Relaxed structures: Pm-3m LaMg(100) on I-42d AgInS2(101)

10 cells of LaMg(100) on 4 of AgInS2(101), with [011] along [1-3-1]; the film is strained by −2.0% and −3.2% in the plane and +3.9% along its normal. The learned potential PET-MAD placed the film on the substrate, for up to three pairs of terminations. DFT then relaxed up to 6 Å on each side of the interface, with the rest of the substrate held and the rest of the film rigid, and the same atoms of each slab alone.

The interface (40 Ag, 40 In, 30 La, 30 Mg and 80 S atoms), relaxed in r2SCAN+rVV10:
220
Lattice="8.8153 6.3365 0 -5.8769 12.673 0 0 0 50.4" pbc="T T F"
S 1.343 4.84 6.884
S -1.595 11.176 6.884
S 4.282 11.176 6.884
S 1.343 17.513 6.884
S 1.473 8.779 7.789
S 7.35 8.779 7.789
S -1.465 15.116 7.789
S 4.412 15.116 7.789
In 0.377 6.646 8.087
In 6.254 6.646 8.087
In -2.561 12.983 8.087
In 3.316 12.983 8.087
In 2.949 4.234 8.602
In 0.01 10.57 8.602
In 5.887 10.57 8.602
In 2.949 16.907 8.602
S -1.627 6.24 9.397
S 4.25 6.24 9.397
S -4.566 12.576 9.397
S 1.311 12.576 9.397
Ag -0.201 1.953 9.906
Ag -3.14 8.29 9.906
Ag 2.737 8.29 9.906
Ag -0.201 14.626 9.906
S 1.563 3.679 10.618
S -1.376 10.016 10.618
S 4.501 10.016 10.618
S 1.563 16.352 10.618
Ag 0.02 5.591 11.236
Ag 5.897 5.591 11.236
Ag -2.919 11.927 11.236
Ag 2.958 11.927 11.236
S 1.469 7.574 11.989
S 7.346 7.574 11.989
S -1.469 13.911 11.989
S 4.408 13.911 11.989
In 2.938 3.134 12.586
In 0 9.471 12.586
In 5.877 9.471 12.586
In 2.938 15.807 12.586
S -1.529 5.059 13.237
S 4.348 5.059 13.237
S -4.468 11.396 13.237
S 1.409 11.396 13.237
In 0 0.647 13.888
In -2.938 6.984 13.888
In 2.938 6.984 13.888
In 0 13.32 13.888
S 1.469 2.544 14.486
S -1.469 8.881 14.486
S 4.408 8.881 14.486
S 1.469 15.217 14.486
Ag 0 4.497 15.19
Ag 5.877 4.497 15.19
Ag -2.938 10.834 15.19
Ag 2.938 10.834 15.19
S 1.529 6.422 15.841
S 7.406 6.422 15.841
S -1.409 12.758 15.841
S 4.468 12.758 15.841
Ag 0 8.347 16.491
Ag 5.877 8.347 16.491
Ag -2.938 14.683 16.491
Ag 2.938 14.683 16.491
S -1.469 3.963 17.196
S 4.408 3.963 17.196
S -4.408 10.299 17.196
S 1.469 10.299 17.196
In 2.938 5.86 17.793
In 0 12.196 17.793
In 5.877 12.196 17.793
In 2.938 18.533 17.793
S 1.409 1.448 18.444
S -1.529 7.785 18.444
S 4.348 7.785 18.444
S 1.409 14.121 18.444
In 0 3.373 19.095
In -2.938 9.709 19.095
In 2.938 9.709 19.095
In 0 16.046 19.095
S 1.469 5.27 19.692
S -1.469 11.606 19.692
S 4.408 11.606 19.692
S 1.469 17.943 19.692
Ag 0 7.222 20.396
Ag 5.877 7.222 20.396
Ag -2.938 13.559 20.396
Ag 2.938 13.559 20.396
S 1.529 9.147 21.047
S 7.406 9.147 21.047
S -1.409 15.484 21.047
S 4.468 15.484 21.047
Ag 2.938 4.735 21.698
Ag 0 11.072 21.698
Ag 5.877 11.072 21.698
Ag 2.938 17.408 21.698
S -1.469 6.688 22.402
S 4.408 6.688 22.402
S -4.408 13.025 22.402
S 1.469 13.025 22.402
In 0 2.248 23
In -2.938 8.585 23
In 2.938 8.585 23
In 0 14.921 23
S 1.409 4.173 23.651
S -1.529 10.51 23.651
S 4.348 10.51 23.651
S 1.409 16.846 23.651
In 0 6.098 24.302
In 5.877 6.098 24.302
In -2.938 12.435 24.302
In 2.938 12.435 24.302
S 1.469 7.995 24.899
S 7.346 7.995 24.899
S -1.469 14.332 24.899
S 4.408 14.332 24.899
Ag 2.938 3.611 25.603
Ag 0 9.948 25.603
Ag 5.877 9.948 25.603
Ag 2.938 16.284 25.603
S -1.409 5.536 26.254
S 4.468 5.536 26.254
S -4.348 11.872 26.254
S 1.529 11.872 26.254
Ag -2.741 7.667 26.725
Ag 0.177 1.303 26.813
Ag 2.639 7.233 27.102
Ag -0.247 13.665 27.077
S 4.339 9.176 27.498
S 1.518 15.479 27.52
S 1.488 3.246 27.635
S -1.302 9.434 27.69
In 5.997 4.729 28.036
In 3.202 11.318 27.992
In -2.82 11.304 28.084
In -0.132 4.971 28.29
S 7.382 6.729 28.624
S 4.593 13.205 28.627
S 1.018 7.078 29.157
S -1.529 13.079 29.175
In 5.912 8.574 29.307
In 2.713 14.66 29.637
In 2.402 2.07 29.785
S 4.426 3.907 29.836
Ag 2.937 5.784 29.764
S -4.513 10.568 29.808
S -1.77 4.34 30.133
In -1.36 8.755 30.13
S 2.108 11.016 30.243
Ag 0.421 0.334 30.47
S 4.621 7.452 31.208
Ag 5.235 13.697 31.193
Ag -0.195 11.046 31.449
La 1.995 8.577 31.632
Ag -2.934 11.862 31.599
Ag 4.43 10.542 31.684
Ag -0.71 2.744 31.892
Ag 7.448 6.341 32.41
La 3.348 16.449 32.416
La 5.104 4.614 32.488
La 2.463 12.72 32.557
S -0.081 7.125 32.752
S 0.91 15.051 32.82
S 3.198 2.66 32.922
La 1.46 4.829 32.863
La -2.254 5.488 33.305
La -1.832 9.257 33.31
La -1.059 13.226 33.64
La 1.081 1.012 33.653
La 5.563 8.214 33.797
Mg 3.847 10.627 35.091
Mg 0.671 10.714 35.167
Mg 4.577 14.171 35.226
Mg -0.518 3.428 35.274
Mg 7.415 5.662 35.265
Mg 3.467 6.258 35.347
Mg 0.142 7.124 35.268
Mg 1.188 14.996 35.319
Mg 3.136 2.999 35.441
Mg -3.463 11.318 35.435
La -2.416 5.589 37.247
La 5.92 8.228 37.257
La 0.877 1.115 37.447
La 2.131 8.722 37.423
La -1.671 9.26 37.371
La 2.535 12.603 37.397
La -1.219 13.124 37.369
La 5.301 4.323 37.532
La 1.395 4.92 37.542
La 3.27 16.345 37.494
Mg 3.082 2.717 39.484
Mg -0.738 3.351 39.484
Mg 7.489 5.886 39.484
Mg 3.669 6.519 39.484
Mg -0.15 7.153 39.484
Mg 4.257 10.321 39.484
Mg 0.437 10.955 39.484
Mg -3.383 11.588 39.484
Mg 4.845 14.123 39.484
Mg 1.025 14.757 39.484
La 0.876 1.133 41.551
La 5.284 4.301 41.551
La 1.464 4.934 41.551
La -2.356 5.568 41.551
La 5.872 8.103 41.551
La 2.052 8.736 41.551
La -1.768 9.37 41.551
La 2.639 12.538 41.551
La -1.181 13.172 41.551
La 3.227 16.34 41.551
Mg 3.081 2.713 43.626
Mg -0.739 3.346 43.626
Mg 7.489 5.881 43.626
Mg 3.669 6.514 43.626
Mg -0.151 7.148 43.626
Mg 4.257 10.316 43.626
Mg 0.437 10.95 43.626
Mg -3.383 11.584 43.626
Mg 4.844 14.118 43.626
Mg 1.024 14.752 43.626

The strained slab of Pm-3m LaMg(100) alone (30 La and 30 Mg atoms), relaxed in r2SCAN+rVV10:
60
Lattice="8.8153 6.3365 0 -5.8769 12.673 0 0 0 24" pbc="T T F"
La 0.933 1.165 6.988
La 5.341 4.333 6.988
La 1.521 4.967 6.988
La -2.299 5.601 6.988
La 5.928 8.135 6.988
La 2.108 8.769 6.988
La -1.711 9.402 6.988
La 2.696 12.571 6.988
La -1.124 13.204 6.988
La 3.284 16.373 6.988
Mg 3.137 2.75 8.909
Mg -0.683 3.383 8.909
Mg 7.545 5.918 8.909
Mg 3.725 6.551 8.909
Mg -0.095 7.185 8.909
Mg 4.312 10.353 8.909
Mg 0.492 10.987 8.909
Mg -3.328 11.62 8.909
Mg 4.9 14.155 8.909
Mg 1.08 14.789 8.909
La 0.933 1.165 10.906
La 5.341 4.334 10.906
La 1.521 4.967 10.906
La -2.299 5.601 10.906
La 5.929 8.136 10.906
La 2.109 8.769 10.906
La -1.711 9.403 10.906
La 2.697 12.571 10.906
La -1.123 13.205 10.906
La 3.284 16.373 10.906
Mg 3.137 2.75 12.941
Mg -0.683 3.383 12.941
Mg 7.545 5.918 12.941
Mg 3.725 6.552 12.941
Mg -0.095 7.185 12.941
Mg 4.312 10.354 12.941
Mg 0.493 10.987 12.941
Mg -3.327 11.621 12.941
Mg 4.9 14.155 12.941
Mg 1.08 14.789 12.941
La 0.932 1.165 15.008
La 5.339 4.333 15.008
La 1.519 4.967 15.008
La -2.301 5.601 15.008
La 5.927 8.135 15.008
La 2.107 8.769 15.008
La -1.713 9.402 15.008
La 2.695 12.571 15.008
La -1.125 13.204 15.008
La 3.282 16.372 15.008
Mg 3.137 2.745 17.083
Mg -0.683 3.379 17.083
Mg 7.544 5.913 17.083
Mg 3.724 6.547 17.083
Mg -0.096 7.181 17.083
Mg 4.312 10.349 17.083
Mg 0.492 10.982 17.083
Mg -3.328 11.616 17.083
Mg 4.9 14.151 17.083
Mg 1.08 14.784 17.083

The interface (40 Ag, 40 In, 30 La, 30 Mg and 80 S atoms), relaxed in r2SCAN+rVV10:
220
Lattice="8.8153 6.3365 0 -5.8769 12.673 0 0 0 50.4" pbc="T T F"
S -1.082 7.356 7.199
S 4.795 7.356 7.199
S -4.02 13.693 7.199
S 1.857 13.693 7.199
Ag 3.044 5.902 7.814
Ag 0.106 12.238 7.814
Ag 5.983 12.238 7.814
Ag 3.044 18.575 7.814
Ag 0.291 2.361 8.552
Ag -2.648 8.698 8.552
Ag 3.229 8.698 8.552
Ag 0.291 15.034 8.552
S 1.327 4.72 8.931
S -1.611 11.057 8.931
S 4.266 11.057 8.931
S 1.327 17.393 8.931
In -0.085 6.768 9.338
In 5.792 6.768 9.338
In -3.024 13.104 9.338
In 2.853 13.104 9.338
S 1.353 8.65 10.141
S 7.23 8.65 10.141
S -1.586 14.987 10.141
S 4.291 14.987 10.141
In 2.939 4.29 10.787
In 0.001 10.626 10.787
In 5.878 10.626 10.787
In 2.939 16.963 10.787
S -1.449 6.169 11.35
S 4.428 6.169 11.35
S -4.387 12.505 11.35
S 1.489 12.505 11.35
Ag 0 1.772 12.067
Ag -2.938 8.108 12.067
Ag 2.938 8.108 12.067
Ag 0 14.445 12.067
S 1.529 3.696 12.718
S -1.409 10.033 12.718
S 4.468 10.033 12.718
S 1.529 16.369 12.718
Ag 0 5.621 13.369
Ag 5.877 5.621 13.369
Ag -2.938 11.958 13.369
Ag 2.938 11.958 13.369
S 1.469 7.574 14.073
S 7.346 7.574 14.073
S -1.469 13.911 14.073
S 4.408 13.911 14.073
In 2.938 3.134 14.671
In 0 9.471 14.671
In 5.877 9.471 14.671
In 2.938 15.807 14.671
S -1.529 5.059 15.322
S 4.348 5.059 15.322
S -4.468 11.396 15.322
S 1.409 11.396 15.322
In 0 0.647 15.972
In -2.938 6.984 15.972
In 2.938 6.984 15.972
In 0 13.32 15.972
S 1.469 2.544 16.57
S -1.469 8.881 16.57
S 4.408 8.881 16.57
S 1.469 15.217 16.57
Ag 0 4.497 17.274
Ag 5.877 4.497 17.274
Ag -2.938 10.834 17.274
Ag 2.938 10.834 17.274
S 1.529 6.422 17.925
S 7.406 6.422 17.925
S -1.409 12.758 17.925
S 4.468 12.758 17.925
Ag 0 8.347 18.576
Ag 5.877 8.347 18.576
Ag -2.938 14.683 18.576
Ag 2.938 14.683 18.576
S -1.469 3.963 19.28
S 4.408 3.963 19.28
S -4.408 10.299 19.28
S 1.469 10.299 19.28
In 2.938 5.86 19.878
In 0 12.196 19.878
In 5.877 12.196 19.878
In 2.938 18.533 19.878
S 1.409 1.448 20.528
S -1.529 7.785 20.528
S 4.348 7.785 20.528
S 1.409 14.121 20.528
In 0 3.373 21.179
In -2.938 9.709 21.179
In 2.938 9.709 21.179
In 0 16.046 21.179
S 1.469 5.27 21.777
S -1.469 11.606 21.777
S 4.408 11.606 21.777
S 1.469 17.943 21.777
Ag 0 7.222 22.481
Ag 5.877 7.222 22.481
Ag -2.938 13.559 22.481
Ag 2.938 13.559 22.481
S 1.529 9.147 23.132
S 7.406 9.147 23.132
S -1.409 15.484 23.132
S 4.468 15.484 23.132
Ag 2.938 4.735 23.783
Ag 0 11.072 23.783
Ag 5.877 11.072 23.783
Ag 2.938 17.408 23.783
S -1.469 6.688 24.487
S 4.408 6.688 24.487
S -4.408 13.025 24.487
S 1.469 13.025 24.487
In 0 2.248 25.084
In -2.938 8.585 25.084
In 2.938 8.585 25.084
In 0 14.921 25.084
S 1.409 4.173 25.735
S -1.529 10.51 25.735
S 4.348 10.51 25.735
S 1.409 16.846 25.735
In 0 6.098 26.386
In 5.877 6.098 26.386
In -2.938 12.435 26.386
In 2.938 12.435 26.386
S 1.483 7.969 27.007
S 7.364 7.973 27.016
S 4.541 14.218 27.049
S -1.456 14.326 26.955
Ag 3.171 16.268 27.445
Ag 3.076 3.691 27.572
Ag 5.782 9.836 27.739
Ag -0.201 9.735 27.776
S 1.456 11.732 28.213
S -1.525 5.521 28.283
S -4.415 11.956 28.317
S 4.508 5.58 28.414
Ag 0.214 13.838 28.817
Ag 2.916 7.539 29.079
Ag -0.104 1.248 29.165
Ag -2.699 7.674 29.156
S 1.611 3.054 29.545
S 1.813 15.609 29.537
S 4.434 9.383 29.897
In 6.183 4.784 30.033
In 0.079 4.872 30.036
S -1.305 9.569 30.017
In 2.932 11.316 30.111
In -2.799 11.475 30.074
S -1.582 13.57 30.601
S 1.058 6.972 30.808
S 4.351 13.176 30.958
S 7.405 6.638 31.095
In 2.767 2.61 31.786
S 1.159 11.512 32.046
In 2.412 15.553 32.001
S -0.919 4.089 32.24
In 4.157 8.359 32.24
S -0.587 16.411 32.351
Mg -1.037 10.367 32.468
S -3.471 10.996 32.545
Mg 5.853 11.902 32.458
Mg -0.219 13.793 32.629
In -0.692 7.536 32.82
Mg 2.018 6.213 32.949
Mg 3.033 18.348 32.87
Mg 5.896 6.043 33.135
Mg 2.938 12.982 33.123
Mg 1.922 9.596 33.393
Mg 0.639 2.396 33.599
Mg 6.506 8.977 33.692
La -3.485 8.748 34.607
La 3.556 3.799 34.888
La -3.066 12.708 34.903
La 1.361 15.801 34.934
La -0.531 4.976 35.201
La 3.91 7.716 35.313
La 0.67 12.006 35.385
La 4.595 11.359 35.625
La 0.096 8.256 35.734
La 7.935 6.92 35.87
Mg 1.344 2.516 37.173
Mg 3.781 17.142 37.166
Mg 5.435 5.313 37.296
Mg -1.703 10.504 37.298
Mg 3.009 13.784 37.276
Mg -0.928 14.383 37.274
Mg 1.92 5.903 37.362
Mg 6.239 9.243 37.399
Mg -2.212 6.829 37.457
Mg 2.365 9.862 37.475
La 3.389 3.845 39.395
La -0.431 4.478 39.395
La 7.797 7.013 39.395
La 3.977 7.647 39.395
La 0.157 8.28 39.395
La -3.663 8.914 39.395
La 4.564 11.449 39.395
La 0.744 12.082 39.395
La -3.076 12.716 39.395
La 1.332 15.884 39.395
Mg 1.188 2.258 41.45
Mg 5.595 5.426 41.45
Mg 1.775 6.06 41.45
Mg -2.045 6.694 41.45
Mg 6.183 9.228 41.45
Mg 2.363 9.862 41.45
Mg -1.457 10.496 41.45
Mg 2.951 13.664 41.45
Mg -0.869 14.297 41.45
Mg 3.538 17.466 41.45
La 3.391 3.842 43.38
La -0.429 4.475 43.38
La 7.798 7.01 43.38
La 3.978 7.644 43.38
La 0.158 8.277 43.38
La -3.662 8.911 43.38
La 4.566 11.445 43.38
La 0.746 12.079 43.38
La -3.074 12.713 43.38
La 1.334 15.881 43.38

The strained slab of Pm-3m LaMg(100) alone (30 La and 30 Mg atoms), relaxed in r2SCAN+rVV10:
60
Lattice="8.8153 6.3365 0 -5.8769 12.673 0 0 0 24" pbc="T T F"
Mg 1.083 2.222 6.864
Mg 5.519 5.391 6.861
Mg 1.696 6.02 6.861
Mg -2.133 6.651 6.859
Mg 6.107 9.192 6.868
Mg 2.278 9.823 6.864
Mg -1.537 10.46 6.865
Mg 2.858 13.63 6.863
Mg -0.932 14.251 6.861
Mg 3.449 17.428 6.866
La 3.312 3.801 9.029
La -0.51 4.446 9.035
La 7.715 6.972 9.039
La 3.896 7.603 9.032
La 0.074 8.233 9.034
La -3.741 8.872 9.032
La 4.48 11.412 9.034
La 0.667 12.04 9.037
La -3.156 12.68 9.03
La 1.247 15.845 9.038
Mg 1.105 2.224 11.081
Mg 5.507 5.389 11.084
Mg 1.698 6.02 11.083
Mg -2.133 6.655 11.084
Mg 6.098 9.194 11.081
Mg 2.281 9.821 11.082
Mg -1.543 10.46 11.081
Mg 2.868 13.63 11.084
Mg -0.953 14.259 11.084
Mg 3.459 17.426 11.081
La 3.308 3.806 13.108
La -0.512 4.439 13.108
La 7.716 6.974 13.108
La 3.896 7.608 13.108
La 0.076 8.241 13.108
La -3.744 8.875 13.108
La 4.483 11.41 13.108
La 0.663 12.043 13.108
La -3.157 12.677 13.108
La 1.251 15.845 13.108
Mg 1.107 2.219 15.163
Mg 5.514 5.388 15.163
Mg 1.694 6.021 15.163
Mg -2.126 6.655 15.163
Mg 6.102 9.189 15.163
Mg 2.282 9.823 15.163
Mg -1.538 10.457 15.163
Mg 2.87 13.625 15.163
Mg -0.95 14.259 15.163
Mg 3.457 17.427 15.163
La 3.31 3.803 17.093
La -0.51 4.436 17.093
La 7.717 6.971 17.093
La 3.897 7.605 17.093
La 0.077 8.238 17.093
La -3.743 8.872 17.093
La 4.485 11.406 17.093
La 0.665 12.04 17.093
La -3.155 12.674 17.093
La 1.253 15.842 17.093
